Relaxed crystal structures

EuZnSi (P63/mmc), relaxed in PBE:
{"group": "P6_3/mmc", "cell": {"a": 4.241, "c": 8.464}, "sites": [["Eu", "2a", 0, 0, 0], ["Zn", "2c", "1/3", "2/3", 0.25], ["Si", "2d", "1/3", "2/3", 0.75]]}

YPtSi (P63/mmc), relaxed in PBE:
{"group": "P6_3/mmc", "cell": {"a": 4.155, "c": 8.08}, "sites": [["Y", "2a", 0, 0, 0], ["Pt", "2c", "1/3", "2/3", 0.25], ["Si", "2d", "1/3", "2/3", 0.75]]}

SmPtSi (P63/mmc), relaxed in PBE:
{"group": "P6_3/mmc", "cell": {"a": 4.174, "c": 8.367}, "sites": [["Sm", "2a", 0, 0, 0], ["Pt", "2c", "1/3", "2/3", 0.25], ["Si", "2d", "1/3", "2/3", 0.75]]}

TbPtSi (P63/mmc), relaxed in PBE:
{"group": "P6_3/mmc", "cell": {"a": 4.162, "c": 8.113}, "sites": [["Tb", "2a", 0, 0, 0], ["Pt", "2c", "1/3", "2/3", 0.25], ["Si", "2d", "1/3", "2/3", 0.75]]}

DyPtSi (P63/mmc), relaxed in PBE:
{"group": "P6_3/mmc", "cell": {"a": 4.16, "c": 8.03}, "sites": [["Dy", "2a", 0, 0, 0], ["Pt", "2c", "1/3", "2/3", 0.25], ["Si", "2d", "1/3", "2/3", 0.75]]}

GdPtSi (P63/mmc), relaxed in PBE:
{"group": "P6_3/mmc", "cell": {"a": 4.178, "c": 8.174}, "sites": [["Gd", "2a", 0, 0, 0], ["Pt", "2c", "1/3", "2/3", 0.25], ["Si", "2d", "1/3", "2/3", 0.75]]}

CaPtSi (P63/mmc), relaxed in PBE:
{"group": "P6_3/mmc", "cell": {"a": 4.115, "c": 8.703}, "sites": [["Ca", "2a", 0, 0, 0], ["Pt", "2c", "1/3", "2/3", 0.25], ["Si", "2d", "1/3", "2/3", 0.75]]}

YPtSi (Pnma), no spin, relaxed in PBE:
{"group": "Pnma", "cell": {"a": 7.015, "b": 4.297, "c": 7.487}, "sites": [["Y", "4c", -0.0027, 0.25, 0.7008], ["Pt", "4c", 0.1985, 0.25, 0.0842], ["Si", "4c", 0.3128, 0.25, 0.4115]]}
